Relaxed structures from a DFT study of W at the (10-11)[1-210] symmetric tilt grain boundary in hcp Ru

They can include metastable forms and reference structures, such as a clean host or a free molecule. Learned potentials proposed many of the starting structures, and made any amorphous part.

A bicrystal and its third vector (Ru139W), relaxed in r2SCAN:
140
Lattice="6.7603 -4.8633 0 6.7603 4.8633 0 0 0 28.8785" pbc="T T T"
Ru 6.082 -2.668 0
Ru 8.786 -2.668 0
Ru 2.026 -0.427 0
Ru 4.731 -0.427 0
Ru 7.434 -0.427 0
Ru 10.138 -0.427 0
Ru 12.843 -0.426 0
Ru 4.731 2.196 0
Ru 7.434 2.196 0
Ru 10.139 2.195 0
Ru 7.435 -4.098 1.887
Ru 3.378 0.765 1.887
Ru 6.082 0.765 1.887
Ru 8.787 0.765 1.887
Ru 11.49 0.765 1.887
Ru 4.73 -1.52 2.276
Ru 7.435 -1.52 2.276
Ru 10.138 -1.52 2.276
Ru 6.082 3.342 2.275
Ru 8.786 3.343 2.276
Ru 6.082 -3.009 3.977
Ru 8.787 -3.01 3.976
Ru 4.731 1.853 3.976
Ru 7.434 1.853 3.976
Ru 10.138 1.854 3.976
Ru 0.673 -0.393 4.296
Ru 3.378 -0.393 4.296
Ru 6.082 -0.393 4.296
Ru 8.786 -0.393 4.296
Ru 11.491 -0.393 4.296
Ru 4.731 -1.88 6.017
Ru 7.433 -1.88 6.017
Ru 10.138 -1.879 6.018
Ru 6.082 2.984 6.017
Ru 8.786 2.984 6.018
Ru 6.082 -4.124 6.362
Ru 2.025 0.741 6.363
Ru 4.729 0.74 6.363
Ru 7.435 0.74 6.363
Ru 10.139 0.741 6.363
Ru 3.377 -0.751 8.07
Ru 6.083 -0.753 8.07
Ru 8.789 -0.751 8.07
Ru 11.491 -0.754 8.068
Ru 7.434 4.11 8.068
Ru 4.729 -2.997 8.414
Ru 7.436 -2.997 8.414
Ru 3.379 1.868 8.41
Ru 6.082 1.868 8.414
Ru 8.786 1.868 8.41
Ru 2.032 0.381 10.131
Ru 4.732 0.384 10.128
Ru 7.433 0.384 10.128
Ru 10.132 0.381 10.131
Ru 12.843 0.377 10.14
Ru 3.381 -1.87 10.456
Ru 6.082 -1.868 10.459
Ru 8.783 -1.87 10.456
Ru 4.728 2.997 10.458
Ru 7.436 2.997 10.458
Ru 4.735 -3.361 12.156
Ru 7.43 -3.361 12.156
Ru 3.376 1.511 12.163
Ru 6.082 1.494 12.158
Ru 8.789 1.511 12.164
Ru 2.027 -0.779 12.544
Ru 4.72 -0.776 12.538
Ru 7.445 -0.775 12.538
Ru 10.138 -0.779 12.544
Ru 6.082 4.086 12.548
Ru 3.371 -2.204 14.44
W 6.082 -2.211 14.439
Ru 8.793 -2.204 14.44
Ru 0.675 0.403 14.439
Ru 3.38 0.408 14.439
Ru 6.082 0.423 14.439
Ru 8.784 0.408 14.439
Ru 11.489 0.403 14.439
Ru 4.742 2.646 14.44
Ru 7.422 2.646 14.44
Ru 2.026 -0.779 16.334
Ru 4.719 -0.776 16.34
Ru 7.444 -0.776 16.34
Ru 10.137 -0.779 16.334
Ru 6.082 4.086 16.33
Ru 4.734 -3.36 16.723
Ru 7.43 -3.36 16.723
Ru 3.375 1.512 16.715
Ru 6.082 1.495 16.72
Ru 8.788 1.512 16.715
Ru 3.381 -1.87 18.423
Ru 6.082 -1.868 18.42
Ru 8.783 -1.87 18.423
Ru 4.728 2.997 18.421
Ru 7.436 2.997 18.421
Ru 2.032 0.38 18.748
Ru 10.132 0.38 18.748
Ru 12.842 0.376 18.738
Ru 4.731 0.383 18.75
Ru 7.433 0.383 18.75
Ru 4.729 -2.998 20.464
Ru 7.435 -2.998 20.464
Ru 3.378 1.867 20.468
Ru 6.082 1.866 20.465
Ru 8.786 1.867 20.468
Ru 3.376 -0.752 20.809
Ru 6.082 -0.754 20.809
Ru 8.788 -0.752 20.809
Ru 11.49 -0.755 20.811
Ru 7.434 4.108 20.811
Ru 6.082 -4.124 22.516
Ru 2.026 0.742 22.516
Ru 4.729 0.74 22.516
Ru 7.435 0.74 22.516
Ru 10.139 0.742 22.516
Ru 4.732 -1.879 22.862
Ru 7.433 -1.879 22.862
Ru 10.138 -1.878 22.861
Ru 6.082 2.985 22.862
Ru 8.786 2.985 22.861
Ru 0.674 -0.393 24.583
Ru 3.378 -0.393 24.583
Ru 6.082 -0.393 24.584
Ru 8.786 -0.393 24.583
Ru 11.491 -0.393 24.583
Ru 6.082 -3.009 24.902
Ru 8.787 -3.01 24.903
Ru 4.73 1.853 24.903
Ru 7.434 1.853 24.903
Ru 10.138 1.853 24.903
Ru 4.73 -1.521 26.603
Ru 7.435 -1.521 26.603
Ru 10.138 -1.521 26.603
Ru 6.082 3.341 26.604
Ru 8.786 3.342 26.603
Ru 7.435 -4.098 26.992
Ru 3.378 0.765 26.992
Ru 6.082 0.765 26.992
Ru 8.787 0.765 26.992
Ru 11.49 0.765 26.992

A bicrystal and its third vector (Ru83W), relaxed in r2SCAN:
84
Lattice="4.0562 -4.8633 0 4.0562 4.8633 0 0 0.0002 28.8907" pbc="T T T"
Ru 3.38 -2.663 0.001
Ru 2.027 -0.421 0.001
Ru 4.732 -0.421 0.002
Ru 7.436 -0.423 0.001
Ru 2.027 2.199 0
Ru 4.733 2.199 0.001
Ru 0.677 0.771 1.889
Ru 3.38 0.772 1.889
Ru 6.083 0.771 1.889
Ru 2.028 -1.515 2.276
Ru 4.732 -1.515 2.276
Ru 3.38 3.349 2.278
Ru 3.38 -3.003 3.976
Ru 2.027 1.858 3.977
Ru 4.733 1.859 3.977
Ru 0.675 -0.388 4.296
Ru 3.38 -0.389 4.297
Ru 6.085 -0.389 4.297
Ru 2.027 -1.875 6.019
Ru 4.733 -1.875 6.019
Ru 3.38 2.989 6.02
Ru 2.029 0.744 6.363
Ru 4.731 0.744 6.363
Ru 7.436 0.746 6.363
Ru 0.675 -0.749 8.068
Ru 3.38 -0.745 8.075
Ru 6.085 -0.749 8.069
Ru 4.73 -2.991 8.413
Ru 3.38 1.871 8.413
Ru 6.086 1.872 8.413
Ru 2.032 0.386 10.126
Ru 4.729 0.386 10.126
Ru 7.437 0.386 10.142
Ru 3.38 -1.865 10.459
Ru 6.085 -1.865 10.46
Ru 4.732 2.998 10.46
Ru 4.726 -3.351 12.163
Ru 3.38 1.501 12.166
Ru 6.091 1.512 12.164
Ru 2.026 -0.77 12.536
Ru 4.735 -0.769 12.535
Ru 7.437 -0.773 12.555
W 3.38 -2.207 14.446
Ru 6.08 -2.208 14.446
Ru 0.681 0.401 14.447
Ru 3.38 0.429 14.447
Ru 6.08 0.401 14.447
Ru 4.737 2.655 14.446
Ru 7.437 -0.773 16.338
Ru 2.026 -0.77 16.358
Ru 4.735 -0.769 16.358
Ru 4.726 -3.351 16.73
Ru 3.381 1.501 16.727
Ru 6.091 1.512 16.73
Ru 3.38 -1.865 18.434
Ru 6.084 -1.866 18.434
Ru 4.732 2.999 18.434
Ru 2.032 0.387 18.768
Ru 4.729 0.386 18.767
Ru 7.436 0.385 18.752
Ru 4.73 -2.99 20.481
Ru 3.38 1.871 20.48
Ru 6.086 1.872 20.481
Ru 0.675 -0.748 20.825
Ru 3.38 -0.744 20.818
Ru 6.085 -0.749 20.825
Ru 2.029 0.745 22.53
Ru 4.731 0.745 22.53
Ru 7.436 0.746 22.53
Ru 2.027 -1.875 22.875
Ru 4.733 -1.875 22.875
Ru 3.38 2.99 22.874
Ru 0.675 -0.388 24.597
Ru 3.38 -0.389 24.596
Ru 6.085 -0.388 24.597
Ru 3.38 -3.003 24.917
Ru 2.027 1.859 24.916
Ru 4.733 1.859 24.916
Ru 2.028 -1.516 26.618
Ru 4.732 -1.516 26.617
Ru 3.38 3.349 26.616
Ru 0.677 0.771 27.004
Ru 3.38 0.773 27.005
Ru 6.083 0.771 27.004

A bicrystal and its third vector (Ru27W), relaxed in r2SCAN:
28
Lattice="2.7041 0 0.0001 -1.352 4.8633 0 0.0007 0.0005 28.9618" pbc="T T T"
Ru 2.026 2.192 0.002
Ru 0.674 4.437 0.001
Ru 0.674 0.764 1.89
Ru 0.673 3.342 2.275
Ru 2.025 1.855 3.978
Ru -0.679 4.472 4.295
Ru 0.673 2.988 6.019
Ru 2.024 0.743 6.365
Ru -0.68 4.114 8.072
Ru 0.672 1.874 8.411
Ru 2.024 0.39 10.124
Ru -0.68 2.998 10.468
Ru 0.672 1.498 12.17
Ru 0.672 4.1 12.544
Ru 0.672 0.389 14.482
W -0.679 2.646 14.482
Ru 0.674 4.102 16.42
Ru 0.676 1.5 16.793
Ru -0.676 3 18.496
Ru 2.028 0.392 18.84
Ru 0.676 1.876 20.553
Ru -0.677 4.116 20.892
Ru 2.027 0.746 22.599
Ru 0.675 2.99 22.945
Ru -0.677 4.474 24.669
Ru 2.027 1.857 24.986
Ru 0.675 3.344 26.687
Ru 0.676 0.767 27.075
